Relaxed structures from a DFT study of the aqueous cleavage of the Si-O bond of Si(OH)2F-OSiH3 (a cluster model of SiO2) by H3PO4 with H3O⁺; 3 further explicit waters, its parts already together

They can include metastable forms and fragments. Learned potentials proposed many of the starting structures.

The reactants' complex (1 F, 17 H, 11 O, 1 P and 2 Si atoms, charge +1, singlet), relaxed in B3LYP-D4 in a continuum of water:
32
pbc="F F F"
O 1.914 -0.619 0.584
Si 1.814 0.569 1.699
O 0.634 0.321 2.773
F 3.175 0.567 2.556
O 1.777 1.982 0.936
Si 1.076 3.448 0.645
O -1.204 0.963 0.094
P -2.082 -0.259 0.523
O -3.51 0.283 0.922
O -2.339 -1.155 -0.731
O -1.494 -0.947 1.705
O 0.469 -2.783 1.071
O -0.299 -2.613 -1.489
O 1.281 -0.63 -1.928
O -0.43 1.295 -2.39
H 1.495 -1.501 0.811
H -0.199 -0.116 2.458
H 2.089 4.497 0.899
H -0.086 3.641 1.541
H 0.649 3.499 -0.771
H -0.998 1.095 -0.88
H -3.964 0.828 0.254
H 0.681 -1.455 -1.883
H -0.417 -3.383 -2.068
H -0.307 -2.302 1.444
H 0.691 -3.494 1.691
H 0.025 -2.938 -0.609
H -1.577 -1.733 -1.062
H 0.677 0.149 -2.158
H 1.597 -0.506 -0.97
H -0.084 2.188 -2.555
H -1.056 1.108 -3.111

The products' complex (1 F, 17 H, 11 O, 1 P and 2 Si atoms, charge +1, singlet), relaxed in B3LYP-D4 in a continuum of water:
32
pbc="F F F"
O 0.529 1.533 -2.111
Si 0.649 -0.071 -2.11
O 1.988 -0.657 -1.448
F 0.598 -0.497 -3.65
O -0.263 2.619 0.253
Si -1.009 4.102 0.45
O -2.296 -2.048 -0.026
P -1.792 -0.617 -0.338
O -3.001 0.138 -0.996
O -1.325 0.186 0.827
O -0.674 -0.791 -1.426
O 0.96 -0.345 1.99
O -0.523 -3.889 0.323
O 1.744 -2.373 0.585
O 2.193 1.724 1.189
H 0.297 2.014 -1.276
H 1.945 -1.344 -0.729
H -0.088 5.091 -0.147
H -1.215 4.382 1.891
H -2.316 4.114 -0.25
H -0.707 -4.432 1.108
H -3.411 -0.288 -1.771
H -0.738 1.804 0.56
H 1.531 0.469 1.684
H 0.041 -0.179 1.609
H 0.985 -3 0.49
H -1.601 -2.783 0.12
H -0.504 -4.512 -0.423
H 2.508 -2.896 0.874
H 1.314 -1.169 1.507
H 2.763 1.517 0.431
H 1.418 2.198 0.81

An intermediate (1 F, 17 H, 11 O, 1 P and 2 Si atoms, charge +1, singlet), relaxed in B3LYP-D4 in a continuum of water:
32
pbc="F F F"
O 2.148 -0.973 1.404
Si 1.648 0.154 0.286
O 0.995 1.691 0.784
F 3.157 0.922 0.26
O 1.659 -0.21 -1.312
Si 2.658 -0.069 -2.616
O -2.267 -1.454 0.674
P -1.039 -1.286 -0.251
O -0.491 -2.677 -0.631
O -1.46 -0.674 -1.616
O -0.019 -0.427 0.49
O 1.233 -3.538 0.991
O -2.457 1.733 -1.488
O -1.375 2.326 0.916
O -2.731 0.372 2.338
H 1.631 -2.676 1.268
H 1.588 2.46 0.837
H 1.958 -0.686 -3.766
H 3.936 -0.78 -2.373
H 2.933 1.358 -2.91
H -2.455 -0.706 1.384
H 0.186 -3.101 0.046
H -1.872 0.251 -1.591
H -2.253 1.151 1.968
H 0.845 -3.919 1.795
H -2.171 2.301 -2.224
H -1.799 2.198 0.025
H -3.429 1.755 -1.506
H -1.48 3.264 1.145
H -0.053 1.97 0.845
H -2.314 0.191 3.196
H 3.089 -0.922 1.634

An intermediate (1 F, 17 H, 11 O, 1 P and 2 Si atoms, charge +1, singlet), relaxed in B3LYP-D4 in a continuum of water:
32
pbc="F F F"
O 0.108 0.4 2.776
Si 0.842 0.166 1.305
O 1.725 -1.192 0.89
F 2.247 0.985 1.824
O 0.73 1.401 0.063
Si 1.769 2.766 -0.124
O -2.712 -0.453 -0.617
P -1.788 -1.397 0.258
O -2.645 -1.763 1.504
O -1.387 -2.641 -0.475
O -0.596 -0.526 0.662
O 1.011 -2.531 -1.23
O -2.528 0.005 3.336
O 0.799 -0.761 -3.171
O -0.757 1.003 -1.857
H 0.651 0.843 3.446
H 2.675 -1.149 1.084
H 3.136 2.31 -0.428
H 1.684 3.597 1.088
H 1.17 3.452 -1.287
H -2.174 0.135 -1.207
H -2.684 -1.042 2.241
H 1.64 -0.362 -3.451
H -1.578 0.247 3.198
H 1.005 -1.881 -2.002
H 1.401 -2.039 -0.434
H -3.034 0.809 3.135
H 0.01 -2.661 -0.967
H -0.94 1.806 -2.373
H 0.422 -1.154 -3.977
H 0.025 1.239 -0.766
H -0.229 0.39 -2.442

An intermediate (1 F, 17 H, 11 O, 1 P and 2 Si atoms, charge +1, singlet), relaxed in B3LYP-D4 in a continuum of water:
32
pbc="F F F"
O 2.071 -0.639 0.126
Si 1.163 0.247 1.234
O 0.646 -0.435 2.673
F 2.594 0.841 1.958
O 0.622 1.753 0.836
Si 1.114 3.313 1.017
O -1.566 0.977 -1.224
P -1.643 -0.097 -0.102
O -2.573 0.538 0.949
O -2.35 -1.379 -0.642
O -0.289 -0.507 0.443
O -0.736 -3.203 -1.629
O -1.984 -0.106 3.3
O 1.269 -1.559 -2.086
O 0.092 0.512 -3.202
H 3.032 -0.541 0.204
H 1.249 -0.28 3.416
H 2.414 3.542 0.341
H 1.237 3.669 2.452
H 0.08 4.169 0.388
H -0.949 0.796 -2.002
H -2.385 0.281 1.953
H 0.535 -2.231 -1.919
H -1.007 -0.247 3.194
H -0.539 -3.906 -0.986
H -1.065 -3.658 -2.423
H -2.077 0.636 3.918
H -1.758 -2.095 -1.034
H 0.848 -0.78 -2.569
H 1.596 -1.204 -1.168
H 0.695 1.259 -3.36
H -0.338 0.335 -4.056
